Relaxed point defects in Cu2HgSnSe4 (I-42m)

Each is one defect in a periodic cell, named by the atoms that it adds and removes. Nearby atoms may have rearranged, and its site needn't be the most stable one. Unless it was free, the lattice is the bulk crystal's, which may come from another functional.

Li in place of one Hg atom (Cu24Hg11LiSe48Sn12, charge -1), relaxed in r2SCAN:
96
Lattice="-8.7962 -8.7962 -5.7412 8.7962 -8.7962 -5.7412 5.8641 -5.8641 11.4823" pbc="T T T"
Cu -0.014 -14.689 -8.658
Se 1.422 -16.17 -7.375
Se -1.408 -13.165 -7.386
Se 4.455 -13.138 -7.37
Hg 2.943 -14.66 -5.758
Sn 5.9 -11.692 -5.776
Sn -0.006 -11.734 -5.749
Hg -2.963 -8.792 -5.74
Li 8.796 -8.798 -5.734
Se 7.354 -7.352 -4.192
Se 4.442 -16.183 -4.115
Se 1.416 -13.155 -4.117
Se 7.272 -13.144 -4.119
Se -1.426 -10.312 -4.118
Se 4.449 -10.319 -4.121
Se -4.456 -7.278 -4.111
Se 1.418 -7.285 -4.11
Cu 2.931 -17.604 -2.868
Cu -0.004 -14.668 -2.872
Cu 5.861 -14.662 -2.877
Cu -2.941 -11.73 -2.872
Cu 2.935 -11.734 -2.882
Cu 8.814 -11.706 -2.923
Cu -5.899 -8.82 -2.909
Cu -0.004 -8.801 -2.87
Cu 5.895 -8.781 -2.922
Cu -2.934 -5.862 -2.878
Cu 2.938 -5.867 -2.865
Se 4.345 -19.114 -1.624
Se 1.515 -16.082 -1.628
Se 7.376 -16.081 -1.626
Se -1.514 -13.242 -1.626
Se 4.352 -13.243 -1.628
Se -4.365 -10.209 -1.64
Se 1.515 -10.222 -1.628
Se 7.381 -10.218 -1.645
Se -1.514 -7.377 -1.626
Se 4.369 -7.391 -1.643
Se 1.523 -4.347 -1.625
Sn 2.973 -20.563 0.033
Hg 0.003 -17.587 0.019
Hg 5.862 -17.612 -0.001
Sn 2.927 -14.656 0.007
Sn 8.807 -14.663 -0.001
Hg 0 -11.728 0.009
Hg 5.878 -11.714 -0.011
Sn -2.93 -8.811 -0.002
Sn 2.937 -8.791 -0.005
Sn 8.797 -8.798 -0.012
Hg 5.853 -5.851 -0.008
Hg -0.002 -5.843 -0.003
Sn 2.894 -2.895 0.03
Se 1.444 -1.449 1.546
Se 7.386 -19.111 1.625
Se 4.35 -16.085 1.629
Se 10.23 -16.067 1.645
Se 1.493 -13.255 1.644
Se 7.376 -13.243 1.625
Se -1.524 -10.236 1.642
Se 4.344 -10.225 1.628
Se 10.211 -10.221 1.626
Se 1.506 -7.382 1.626
Se 7.368 -7.381 1.619
Se 4.34 -4.351 1.62
Cu 2.931 -17.602 2.875
Cu 8.802 -17.591 2.863
Cu 5.863 -14.661 2.871
Cu 11.759 -14.676 2.917
Cu -0.037 -14.646 2.919
Cu -2.912 -11.764 2.915
Cu 2.919 -11.736 2.875
Cu 8.794 -11.729 2.878
Cu -0.008 -8.807 2.872
Cu 5.858 -8.8 2.869
Cu 2.924 -5.862 2.873
Se 1.414 -16.184 4.115
Se 7.287 -16.173 4.115
Se 4.443 -13.149 4.119
Se 10.318 -13.138 4.117
Se 1.41 -10.317 4.126
Se 7.283 -10.306 4.119
Se 4.44 -7.287 4.118
Se 1.409 -4.431 4.102
Se -1.487 -13.217 4.198
Hg 8.813 -14.654 5.742
Sn -0.039 -11.769 5.714
Sn 5.858 -11.722 5.75
Sn 5.862 -5.866 5.749
Hg 2.94 -2.941 5.74
Hg 2.917 -8.803 5.752
Se 4.452 -10.294 7.385
Se 10.316 -10.322 7.364
Se 7.28 -7.288 7.38
Se 4.442 -4.445 7.377
Cu 5.842 -8.764 8.665
Se 4.418 -7.307 9.94

Li in place of one Hg atom (Cu12Hg5LiSe24Sn6, charge -1), relaxed in HSE06:
48
Lattice="2.9321 -8.7962 -5.7412 2.9321 8.7962 -5.7412 8.7962 -2.9321 5.7412" pbc="T T T"
Li 5.861 -0.002 -11.462
Cu 5.881 -2.924 -8.66
Cu 5.842 2.908 -8.655
Cu 8.768 -0.034 -8.647
Se 7.261 -4.456 -7.334
Se 4.449 -1.423 -7.347
Se 10.314 -1.404 -7.34
Se 7.277 1.408 -7.341
Se 4.466 4.448 -7.342
Sn 5.82 -5.901 -5.774
Hg 8.799 -2.941 -5.766
Sn 5.854 -0.001 -5.748
Sn 11.755 -0.038 -5.708
Hg 8.782 2.926 -5.731
Sn 5.824 5.894 -5.706
Se 7.265 -7.27 -4.152
Se 4.455 -4.451 -4.157
Se 10.316 -4.457 -4.161
Se 13.194 -1.47 -4.22
Se 7.28 -1.411 -4.157
Se 4.388 7.332 -4.221
Se 4.438 1.409 -4.15
Se 10.332 1.426 -4.15
Se 7.282 4.466 -4.147
Cu 8.802 -5.876 -2.875
Cu 5.865 -2.934 -2.865
Cu 11.752 -2.919 -2.912
Cu 8.808 0.001 -2.877
Cu 5.86 2.935 -2.873
Cu 2.899 0.023 -2.829
Cu 11.707 2.96 -2.817
Cu 8.821 5.846 -2.831
Se 10.206 -7.4 -1.59
Se 7.384 -4.353 -1.592
Se 4.339 -1.527 -1.586
Se 10.217 -1.534 -1.598
Se 7.386 1.52 -1.591
Se 1.45 1.449 -1.514
Se 10.274 4.41 -1.511
Hg 11.718 -5.868 -0.011
Sn 8.792 -2.93 0.007
Hg 5.853 0.01 -0.006
Hg 11.727 0.019 -0.014
Sn 8.832 2.967 -0.033
Se 10.211 -4.345 1.598
Se 7.38 -1.512 1.596
Se 10.193 1.513 1.589
Cu 8.831 -0.033 2.904

Li in place of one Hg atom (Cu12Hg5LiSe24Sn6, atomic moments summing to 0.9 μB), relaxed in HSE06:
48
Lattice="2.9321 -8.7962 -5.7412 2.9321 8.7962 -5.7412 8.7962 -2.9321 5.7412" pbc="T T T"
Li 5.861 -0.002 -11.457
Cu 5.882 -2.923 -8.658
Cu 5.841 2.909 -8.651
Cu 8.769 -0.034 -8.645
Se 7.267 -4.45 -7.336
Se 4.441 -1.431 -7.349
Se 10.307 -1.416 -7.344
Se 7.283 1.415 -7.34
Se 4.452 4.442 -7.344
Sn 5.824 -5.896 -5.779
Hg 8.796 -2.941 -5.756
Sn 5.854 -0.005 -5.753
Sn 11.756 -0.036 -5.713
Hg 8.785 2.928 -5.725
Sn 5.828 5.893 -5.713
Se 4.454 -4.452 -4.151
Se 10.317 -4.456 -4.158
Se 13.19 -1.467 -4.215
Se 7.28 -1.411 -4.155
Se 4.392 7.327 -4.215
Se 7.264 -7.27 -4.149
Se 4.44 1.41 -4.148
Se 10.329 1.425 -4.148
Se 7.282 4.464 -4.145
Cu 8.804 -5.876 -2.875
Cu 5.864 -2.931 -2.866
Cu 11.752 -2.918 -2.91
Cu 8.808 0.002 -2.877
Cu 5.859 2.936 -2.873
Cu 2.9 0.024 -2.832
Cu 11.705 2.961 -2.82
Cu 8.822 5.845 -2.833
Se 10.216 -7.393 -1.591
Se 7.376 -4.361 -1.598
Se 4.345 -1.517 -1.587
Se 10.224 -1.527 -1.601
Se 7.377 1.513 -1.598
Se 1.445 1.445 -1.519
Se 10.276 4.413 -1.513
Hg 11.723 -5.865 -0.003
Sn 8.795 -2.931 -0.004
Hg 5.857 0.014 0.001
Hg 11.726 0.015 -0.007
Sn 8.826 2.961 -0.037
Se 10.208 -4.345 1.6
Se 7.382 -1.515 1.597
Se 10.195 1.513 1.59
Cu 8.832 -0.031 2.901
